Relaxed surfaces of Nb3Al (P42/n)

Miller indices refer to the conventional cell with roughly a = 10.4 Å, c = 5.3 Å. A slab's termination, or an adsorbate's site, needn't be the most stable one. Unless it was free, the lattice is the bulk crystal's, which may come from another functional.

A (110) slab (16 Al and 48 Nb atoms), relaxed in r2SCAN:
64
Lattice="5.3829 0 0 0 14.5746 0 0 0 27.9086" pbc="T T F"
Al 0.496 5.416 7.628
Al 4.887 12.703 7.628
Nb 4.291 3.245 7.838
Nb 1.092 10.533 7.838
Nb 3.157 5.689 7.938
Nb 2.225 12.976 7.938
Nb 0.106 0.744 8.237
Al 2.802 1.04 8.158
Nb 5.277 8.032 8.237
Al 2.581 8.327 8.158
Nb 1.671 3.385 9.065
Nb 3.712 10.672 9.065
Nb 1.595 6.415 10.08
Nb 3.787 13.702 10.08
Nb 4.486 4.881 10.196
Nb 0.897 12.169 10.196
Nb 1.414 0.659 10.517
Nb 4.216 2.115 10.469
Nb 3.969 7.947 10.517
Nb 1.167 9.402 10.469
Nb 1.594 3.707 11.741
Nb 3.789 10.994 11.741
Al 3.087 5.957 12.288
Al 2.296 13.244 12.288
Nb 0.385 6.339 12.606
Nb 4.998 13.626 12.606
Al 0.308 1.625 12.811
Al 5.075 8.912 12.811
Nb 2.978 1.158 12.946
Nb 2.405 8.445 12.946
Nb 4.144 3.722 13.295
Nb 1.239 11.009 13.295
Nb 1.239 3.565 14.614
Nb 4.144 10.852 14.614
Nb 2.405 6.129 14.963
Nb 2.978 13.417 14.963
Al 5.075 5.662 15.098
Al 0.308 12.95 15.098
Nb 4.998 0.948 15.303
Nb 0.385 8.235 15.303
Al 2.296 1.33 15.621
Al 3.087 8.617 15.621
Nb 3.789 3.58 16.167
Nb 1.594 10.868 16.167
Nb 1.167 5.173 17.44
Nb 3.969 6.628 17.391
Nb 4.216 12.46 17.44
Nb 1.414 13.915 17.391
Nb 0.897 2.406 17.712
Nb 4.486 9.693 17.712
Nb 3.787 0.872 17.829
Nb 1.595 8.16 17.829
Nb 3.712 3.902 18.844
Nb 1.671 11.19 18.844
Nb 5.277 6.543 19.672
Nb 0.106 13.83 19.672
Al 2.581 6.247 19.75
Al 2.802 13.534 19.75
Nb 2.225 1.599 19.971
Nb 3.157 8.886 19.971
Nb 1.092 4.042 20.071
Nb 4.291 11.329 20.071
Al 4.887 1.871 20.281
Al 0.496 9.159 20.281

A (100) slab (8 Al and 24 Nb atoms), relaxed in r2SCAN with the first 13 atoms held:
32
Lattice="5.3829 0 0 0 10.3058 0 0 0 24.5286" pbc="T T F"
Nb 1.485 9.89 10.4
Al 2.338 2.274 10.465
Nb 4.177 5.759 10.59
Nb 1.206 4.547 11.423
Al 3.045 8.032 11.547
Nb 3.898 0.416 11.613
Nb 0.342 7.913 11.986
Nb 3.747 3.441 12.543
Nb 1.055 1.536 12.718
Al 5.03 5.694 13.28
Nb 2.35 6.132 13.4
Nb 2.35 9.326 13.766
Al 5.03 9.765 13.886
Al 0.123 0.515 7.764
Nb 2.013 8.842 7.817
Nb 4.28 6.681 7.966
Nb 2.795 0.858 8.317
Al 0.387 4.525 8.572
Nb 3.06 4.197 8.788
Nb 4.39 8.796 9.369
Nb 1.602 6.864 9.473
Nb 5.062 2.267 9.874
Nb 1.112 3.457 14.347
Nb 3.766 1.754 14.484
Nb 0.312 7.633 15.176
Nb 3.849 4.697 15.48
Nb 1.103 0.637 15.696
Al 3.008 7.447 15.882
Nb 1.169 5.262 16.138
Nb 3.81 10.26 16.314
Al 2.452 2.758 16.831
Nb 5.121 2.55 16.896

A (210) slab (24 Al and 72 Nb atoms), relaxed in r2SCAN with the first 34 atoms held:
96
Lattice="5.3829 0 0 0 23.0444 0 0 0 27.99" pbc="T T F"
Nb 1.055 6.749 11.382
Al 3.045 2.817 12.039
Nb 1.055 9.382 11.999
Nb 4.177 0.356 12.199
Nb 3.033 18.077 12.241
Al 0.353 17.632 12.33
Nb 0.342 2.906 12.485
Nb 3.898 10.879 12.487
Nb 1.636 15.287 12.678
Nb 3.747 7.757 13.007
Nb 1.485 12.166 13.199
Nb 5.041 20.138 13.201
Nb 2.35 4.967 13.445
Al 5.03 5.413 13.356
Nb 1.206 22.688 13.486
Al 2.338 20.227 13.647
Nb 4.328 13.662 13.687
Al 2.338 9.731 14.343
Nb 4.328 16.296 14.303
Nb 2.35 1.946 14.545
Nb 1.206 7.269 14.504
Al 5.03 1.501 14.634
Nb 5.041 9.82 14.789
Nb 1.485 17.792 14.791
Nb 3.747 22.201 14.983
Nb 1.636 14.671 15.312
Nb 0.342 4.007 15.505
Nb 3.898 19.079 15.503
Nb 3.033 11.88 15.749
Al 0.353 12.326 15.66
Nb 4.177 6.557 15.791
Al 3.045 4.096 15.951
Nb 1.055 20.575 15.991
Nb 1.055 0.165 16.608
Al 0.2 3.638 7.423
Al 4.003 12.006 7.831
Nb 1.247 16.992 7.81
Nb 2.867 4.035 7.852
Nb 1.277 11.718 7.922
Nb 3.85 9.116 8.081
Nb 1.96 1.701 8.207
Al 0 14.44 8.17
Nb 4.327 20.732 8.422
Nb 5.179 6.118 8.706
Nb 4.003 16.796 8.689
Nb 1.647 21.659 8.73
Al 2.495 6.492 8.843
Nb 2.63 14.165 8.753
Nb 1.13 8.768 8.983
Nb 4.365 0.05 9.212
Al 2.465 18.917 9.444
Nb 4.358 2.555 9.71
Al 5.095 10.714 9.958
Nb 1.443 4.017 10.111
Nb 2.435 11.113 10.071
Nb 1.397 16.159 10.148
Nb 5.213 18.891 10.095
Nb 3.81 8.33 10.497
Nb 1.592 0.838 10.686
Nb 0.246 13.205 10.7
Nb 3.864 5.259 10.909
Al 0.277 21.468 10.983
Nb 2.991 21.032 11.095
Nb 4.236 15.702 11.249
Al 2.961 13.367 11.325
Nb 4.236 14.256 16.741
Al 2.961 16.591 16.665
Nb 2.991 8.925 16.895
Al 0.277 8.49 17.007
Nb 3.864 1.654 17.081
Nb 1.592 6.076 17.304
Nb 0.246 16.752 17.289
Nb 3.81 21.627 17.493
Nb 1.397 13.799 17.842
Nb 1.443 2.896 17.879
Nb 5.213 11.067 17.895
Nb 2.435 18.845 17.919
Al 5.095 19.244 18.032
Nb 4.358 4.358 18.28
Al 2.465 11.04 18.546
Nb 4.365 6.863 18.778
Nb 1.13 21.19 19.007
Al 2.495 0.422 19.147
Nb 2.63 15.793 19.237
Nb 5.179 0.796 19.284
Nb 1.647 8.298 19.26
Nb 4.003 13.161 19.301
Nb 4.327 9.226 19.568
Nb 1.96 5.213 19.783
Al 0 15.518 19.82
Nb 3.85 20.842 19.909
Nb 2.867 2.879 20.138
Nb 1.277 18.239 20.068
Nb 1.247 12.966 20.18
Al 4.003 17.952 20.159
Al 0.2 3.276 20.567

A (120) slab (24 Al and 72 Nb atoms), relaxed in r2SCAN:
96
Lattice="5.3829 0 0 0 23.0444 0 0 0 27.759" pbc="T T F"
Al 2.37 13.693 7.14
Al 0.483 10.604 7.61
Nb 5.09 13.208 7.792
Nb 4.188 15.74 7.924
Al 4.994 21.445 8.028
Nb 1.828 6.627 8.142
Nb 2.305 20.939 8.152
Nb 3.134 11.169 8.3
Al 2.979 18.305 8.262
Nb 1.405 0.515 8.361
Nb 4.154 5.237 8.449
Nb 0.281 18.759 8.446
Nb 1.165 3.769 8.54
Nb 4.428 8.4 8.544
Nb 1.45 16.082 8.669
Nb 3.743 2.429 9.109
Nb 1.645 9.093 9.693
Nb 2.835 13.92 9.842
Nb 3.751 23.007 10.028
Nb 5.166 11.701 10.184
Al 0.123 14.356 10.197
Nb 4.18 16.778 10.299
Nb 0.485 6.557 10.413
Al 3.219 6.937 10.372
Nb 4.077 19.951 10.384
Nb 1.139 21.481 10.39
Nb 1.052 1.657 10.584
Al 5.079 4.041 10.781
Nb 2.383 4.444 10.796
Al 2.455 11.479 10.844
Nb 1.555 18.501 10.879
Nb 4.048 9.377 11.195
Nb 1.518 15.903 11.951
Nb 3.875 2.181 12.281
Al 2.257 0.066 12.356
Nb 4.027 14.382 12.416
Nb 1.153 9.866 12.629
Nb 1.108 12.993 12.587
Nb 4.202 17.716 12.631
Nb 4.978 22.667 12.575
Al 0.205 20.082 12.66
Nb 2.299 7.187 12.802
Nb 2.901 20.532 12.838
Al 5.001 7.525 12.901
Nb 0.272 4.998 13.243
Nb 3.747 11.5 13.223
Al 2.979 4.654 13.412
Nb 1.386 2.505 13.562
Nb 1.386 18.235 14.197
Al 2.979 16.086 14.347
Nb 3.747 9.24 14.536
Nb 0.272 15.742 14.516
Nb 2.901 0.208 14.921
Al 5.001 13.215 14.858
Nb 2.299 13.553 14.957
Al 0.205 0.658 15.099
Nb 4.202 3.024 15.128
Nb 1.153 10.874 15.13
Nb 1.108 7.747 15.172
Nb 4.978 21.117 15.184
Nb 4.027 6.358 15.343
Al 2.257 20.674 15.403
Nb 3.875 18.559 15.478
Nb 1.518 4.837 15.808
Nb 4.048 11.363 16.564
Nb 1.555 2.239 16.88
Al 2.455 9.261 16.915
Nb 2.383 16.296 16.963
Al 5.079 16.699 16.978
Nb 1.052 19.083 17.175
Nb 0.485 14.183 17.346
Nb 4.077 0.789 17.375
Al 3.219 13.803 17.387
Nb 1.139 22.303 17.369
Nb 4.18 3.962 17.46
Al 0.123 6.384 17.562
Nb 5.166 9.039 17.575
Nb 3.751 20.777 17.731
Nb 2.835 6.82 17.917
Nb 1.645 11.647 18.066
Nb 3.743 18.311 18.65
Nb 1.45 4.658 19.09
Nb 4.428 12.34 19.215
Nb 1.165 16.971 19.219
Nb 0.281 1.981 19.313
Nb 4.154 15.503 19.31
Nb 1.405 20.225 19.398
Al 2.979 2.435 19.497
Nb 3.134 9.571 19.459
Nb 1.828 14.113 19.617
Nb 2.305 22.846 19.607
Al 4.994 22.339 19.731
Nb 4.188 5 19.835
Nb 5.09 7.532 19.967
Al 0.483 10.136 20.149
Al 2.37 7.047 20.619

A (310) slab (32 Al and 96 Nb atoms), relaxed in r2SCAN:
128
Lattice="5.3829 0 0 0 32.5897 0 0 0 27.1533" pbc="T T F"
Al 5.092 9.218 7.101
Al 0.291 25.513 7.101
Nb 2.415 9.596 7.606
Nb 2.968 25.891 7.606
Nb 3.266 7.224 7.678
Nb 2.117 23.519 7.678
Nb 3.479 4.327 7.831
Nb 1.904 20.622 7.831
Nb 0.984 5.328 8.377
Nb 4.399 21.622 8.377
Al 3.702 1.339 8.537
Nb 1.585 14.628 8.509
Al 1.68 17.634 8.537
Nb 3.798 30.923 8.509
Nb 0.163 11.569 8.651
Nb 5.22 27.864 8.651
Nb 1.001 1.184 8.755
Al 2.837 11.941 8.835
Nb 4.382 17.479 8.755
Al 2.546 28.236 8.835
Nb 0.921 7.847 9.254
Nb 4.461 24.142 9.254
Nb 4.287 14.144 9.359
Nb 1.096 30.439 9.359
Al 5.005 3.504 9.836
Nb 3.892 9.308 9.833
Al 0.378 19.798 9.836
Nb 1.491 25.603 9.833
Nb 3.729 6.021 9.987
Nb 1.654 22.316 9.987
Nb 2.298 3.248 10.087
Nb 3.085 19.543 10.087
Al 0.384 15.983 10.56
Al 4.999 32.278 10.56
Nb 1.45 10.395 10.722
Nb 3.062 16.288 10.684
Nb 3.933 26.69 10.722
Nb 2.321 32.583 10.684
Nb 1.577 13.488 10.788
Nb 3.806 29.783 10.788
Nb 1.093 5.365 11.362
Nb 4.209 11.815 11.363
Nb 4.29 21.66 11.362
Nb 1.174 28.109 11.363
Al 2.308 7.847 11.534
Al 3.075 24.142 11.534
Nb 0.293 1.938 11.875
Nb 5.09 18.233 11.875
Nb 5.004 7.816 12.086
Nb 0.379 24.111 12.086
Al 3.012 1.945 12.375
Nb 4.37 14.291 12.446
Al 2.371 18.24 12.375
Nb 1.013 30.586 12.446
Nb 4.114 4.403 12.528
Nb 1.269 20.698 12.528
Nb 1.457 15.716 13.112
Nb 3.926 32.011 13.112
Al 0.24 10.251 13.155
Nb 1.576 12.595 13.237
Al 5.143 26.546 13.155
Nb 3.807 28.89 13.237
Nb 2.918 9.743 13.315
Nb 2.465 26.038 13.315
Nb 2.918 6.552 13.839
Nb 2.465 22.846 13.839
Nb 1.576 3.7 13.916
Nb 3.807 19.995 13.916
Nb 1.457 0.579 14.041
Al 0.24 6.044 13.998
Nb 3.926 16.874 14.041
Al 5.143 22.339 13.998
Nb 4.114 11.891 14.625
Nb 1.269 28.186 14.625
Nb 4.37 2.004 14.707
Nb 1.013 18.298 14.707
Al 3.012 14.349 14.778
Al 2.371 30.644 14.778
Nb 5.004 8.479 15.068
Nb 0.379 24.773 15.068
Nb 0.293 14.357 15.278
Nb 5.09 30.651 15.278
Al 2.308 8.448 15.619
Al 3.075 24.743 15.619
Nb 4.209 4.48 15.79
Nb 1.093 10.93 15.792
Nb 1.174 20.775 15.79
Nb 4.29 27.225 15.792
Nb 1.577 2.806 16.365
Nb 1.45 5.9 16.431
Nb 3.806 19.101 16.365
Nb 3.933 22.195 16.431
Nb 3.062 0.007 16.469
Nb 2.321 16.302 16.469
Al 0.384 0.312 16.593
Al 4.999 16.607 16.593
Nb 2.298 13.047 17.066
Nb 3.085 29.341 17.066
Nb 3.729 10.273 17.167
Nb 1.654 26.568 17.167
Nb 3.892 6.987 17.321
Al 5.005 12.791 17.318
Nb 1.491 23.282 17.321
Al 0.378 29.086 17.318
Nb 4.287 2.151 17.794
Nb 1.096 18.446 17.794
Nb 0.921 8.448 17.9
Nb 4.461 24.743 17.9
Al 2.837 4.354 18.318
Al 2.546 20.649 18.318
Nb 1.001 15.111 18.398
Nb 4.382 31.406 18.398
Nb 0.163 4.726 18.502
Nb 5.22 21.021 18.502
Nb 1.585 1.666 18.644
Al 3.702 14.956 18.617
Nb 3.798 17.961 18.644
Al 1.68 31.25 18.617
Nb 0.984 10.967 18.776
Nb 4.399 27.262 18.776
Nb 3.479 11.968 19.322
Nb 1.904 28.262 19.322
Nb 2.415 6.699 19.547
Nb 3.266 9.071 19.475
Nb 2.968 22.994 19.547
Nb 2.117 25.366 19.475
Al 5.092 7.077 20.053
Al 0.291 23.372 20.053

A (130) slab (32 Al and 96 Nb atoms), relaxed in r2SCAN with the first 52 atoms held:
128
Lattice="5.3829 0 0 0 32.5897 0 0 0 28.2221" pbc="T T F"
Nb 1.485 6.315 11.775
Al 0.353 11.612 11.783
Nb 1.636 15.815 11.768
Nb 3.898 22.61 11.775
Al 5.03 27.907 11.783
Nb 3.747 32.109 11.768
Al 3.045 4.19 12.276
Nb 5.041 9.098 12.309
Al 2.338 20.485 12.276
Nb 0.342 25.393 12.309
Nb 0.342 3.938 12.654
Al 2.338 8.846 12.687
Nb 5.041 20.233 12.654
Al 3.045 25.141 12.687
Al 5.03 1.424 13.18
Nb 3.898 6.721 13.188
Nb 1.636 13.516 13.195
Al 0.353 17.719 13.18
Nb 1.485 23.016 13.188
Nb 3.747 29.811 13.195
Nb 2.35 1.802 13.432
Nb 3.033 18.097 13.432
Nb 4.328 15.379 13.631
Nb 1.055 31.673 13.631
Nb 4.177 12.113 13.908
Nb 1.206 28.408 13.908
Nb 1.206 10.7 14.314
Nb 4.177 26.994 14.314
Nb 1.055 7.434 14.591
Nb 4.328 23.729 14.591
Nb 2.35 4.716 14.79
Nb 3.033 21.011 14.79
Al 5.03 5.094 15.042
Nb 3.747 9.297 15.027
Nb 1.485 16.092 15.034
Al 0.353 21.389 15.042
Nb 1.636 25.591 15.027
Nb 3.898 32.387 15.034
Al 3.045 13.967 15.535
Al 2.338 30.262 15.535
Nb 0.342 2.58 15.568
Nb 5.041 18.875 15.568
Al 3.045 2.328 15.946
Nb 0.342 13.715 15.913
Al 2.338 18.623 15.946
Nb 5.041 30.01 15.913
Nb 1.485 0.203 16.447
Al 5.03 11.201 16.439
Nb 3.898 16.498 16.447
Al 0.353 27.495 16.439
Nb 3.747 6.998 16.454
Nb 1.636 23.293 16.454
Nb 4.093 24.616 7.663
Nb 1.322 23.707 7.997
Al 5.048 18.187 8.33
Nb 1.448 20.311 8.285
Al 0.4 1.764 8.355
Nb 4.17 3.938 8.391
Nb 3.089 1.491 8.483
Nb 2.35 17.782 8.489
Al 2.741 26.971 8.533
Al 2.384 10.784 8.725
Nb 3.899 22.284 8.726
Nb 1.971 6.029 9.025
Nb 4.323 12.785 9.201
Al 3.067 15.276 9.188
Nb 1.046 29.073 9.249
Al 2.314 31.565 9.174
Nb 0.365 15.694 9.271
Nb 0.015 26.544 9.301
Nb 5.017 31.921 9.301
Nb 5.098 10.38 9.442
Al 0.127 7.843 9.743
Nb 3.793 29.405 9.922
Nb 1.597 3.695 9.984
Nb 1.573 13.185 10.004
Nb 3.839 20.038 10.013
Nb 2.841 8.347 10.139
Al 5.182 24.129 10.09
Nb 2.494 24.682 10.158
Nb 1.158 21.81 10.291
Nb 4.371 5.474 10.397
Nb 4.224 2.305 10.676
Nb 1.2 18.613 10.662
Nb 1.253 0.86 11.021
Nb 4.162 17.164 11.009
Nb 3.034 11.162 11.421
Nb 2.354 27.472 11.357
Nb 4.309 14.058 11.451
Nb 1.071 30.339 11.463
Nb 1.071 8.768 16.759
Nb 4.309 25.05 16.771
Nb 3.034 27.946 16.801
Nb 2.354 11.636 16.865
Nb 1.253 5.658 17.201
Nb 4.162 21.944 17.213
Nb 4.224 4.213 17.546
Nb 1.2 20.495 17.56
Nb 4.371 1.044 17.825
Nb 1.158 17.298 17.931
Nb 2.494 14.426 18.064
Al 5.182 14.978 18.132
Nb 2.841 30.761 18.083
Nb 1.597 2.823 18.239
Nb 3.839 19.07 18.209
Nb 1.573 25.923 18.218
Nb 3.793 9.702 18.3
Al 0.127 31.265 18.479
Nb 5.098 28.727 18.78
Nb 5.017 7.187 18.921
Nb 0.015 12.563 18.921
Al 2.314 7.543 19.048
Nb 1.046 10.034 18.973
Nb 0.365 23.414 18.951
Al 3.067 23.831 19.034
Nb 4.323 26.323 19.021
Nb 1.971 0.489 19.198
Nb 3.899 16.823 19.496
Al 2.384 28.323 19.497
Nb 3.089 5.027 19.739
Al 2.741 12.137 19.689
Nb 2.35 21.326 19.733
Nb 4.17 2.58 19.831
Al 0.4 4.754 19.867
Nb 1.448 18.797 19.937
Al 5.048 20.921 19.892
Nb 1.322 15.4 20.225
Nb 4.093 14.492 20.559

A (111) slab (24 Al and 72 Nb atoms), relaxed in r2SCAN:
96
Lattice="11.6269 0 0 2.4921 11.3567 0 0 0 27.1312" pbc="T T F"
Nb 1.193 3.179 7.632
Al 10.117 6.232 7.587
Nb 9.626 3.321 7.97
Al 2.768 9.3 8.042
Al 2.507 0.691 8.097
Nb 7.976 7.939 8.071
Nb 7.633 10.883 8.057
Nb 2.687 5.317 8.183
Al 6.919 3.182 8.331
Nb 10.196 9.149 8.318
Nb 4.258 2.791 8.416
Nb 5.624 5.64 8.443
Nb 12.546 7.233 8.436
Nb 5.641 9.399 8.846
Nb 12.327 11.006 8.909
Nb 6.977 0.647 9.42
Nb 8.239 5.307 9.424
Al 11.364 1.824 9.502
Nb 11.32 4.57 9.475
Nb 3.759 7.438 9.818
Nb 2.236 2.763 10.127
Nb 3.562 10.877 10.161
Al 3.982 4.77 10.343
Al 6.56 7.282 10.278
Nb 10.157 7.29 10.279
Nb 8.969 2.69 10.486
Nb 13.05 8.781 10.531
Nb 3.975 0.384 10.599
Nb 8.089 9.496 10.696
Al 10.706 9.973 10.841
Nb 5.68 2.859 10.909
Nb 1.524 5.647 11.02
Nb 10.151 0.385 11.61
Al 7.575 4.553 11.942
Nb 5.247 9.011 11.893
Nb 6.863 0.598 12.184
Nb 11.7 2.952 12.162
Nb 10.155 5.142 12.324
Nb 5.324 5.926 12.294
Al 11.763 7.397 12.511
Nb 7.94 7.307 12.611
Al 2.748 9.942 12.614
Nb 1.932 0.65 12.687
Nb 3.094 3.718 12.664
Nb 3.01 7.269 13.028
Al 4.474 1.442 13.094
Nb 9.822 9.191 13.268
Nb 8.755 2.549 13.511
Nb 7.022 10.141 13.62
Nb 5.956 3.5 13.863
Al 11.303 11.249 14.037
Nb 12.767 5.422 14.103
Nb 11.353 0.684 14.444
Al 1.402 2.748 14.517
Nb 7.837 5.384 14.521
Nb 12.683 8.973 14.468
Al 4.015 5.294 14.62
Nb 10.454 6.765 14.837
Nb 5.623 7.549 14.807
Nb 6.422 0.736 14.947
Nb 4.077 9.738 14.969
Nb 10.53 3.679 15.238
Al 8.202 8.137 15.19
Nb 3.134 0.949 15.521
Nb 2.626 7.043 16.111
Nb 10.097 9.831 16.222
Al 5.072 2.717 16.29
Nb 7.688 3.195 16.435
Nb 9.31 0.95 16.532
Nb 2.727 3.91 16.601
Nb 6.808 10 16.645
Al 11.796 7.921 16.788
Nb 5.62 5.4 16.852
Al 9.218 5.408 16.853
Nb 0.589 1.813 16.97
Nb 13.542 9.928 17.005
Nb 12.018 5.253 17.314
Al 4.414 10.867 17.629
Nb 6.309 0.687 17.711
Nb 7.539 7.384 17.707
Nb 4.457 8.12 17.656
Nb 3.451 1.685 18.222
Nb 10.136 3.291 18.285
Nb 3.232 5.458 18.696
Nb 10.153 7.05 18.689
Nb 11.52 9.9 18.715
Nb 5.581 3.541 18.813
Al 8.859 9.509 18.8
Nb 13.091 7.374 18.948
Al 10.778 0.643 19.034
Nb 8.145 1.807 19.074
Al 1.383 3.39 19.089
Nb 7.801 4.751 19.06
Nb 6.152 9.369 19.161
Al 5.66 6.458 19.545
Nb 2.957 9.512 19.5
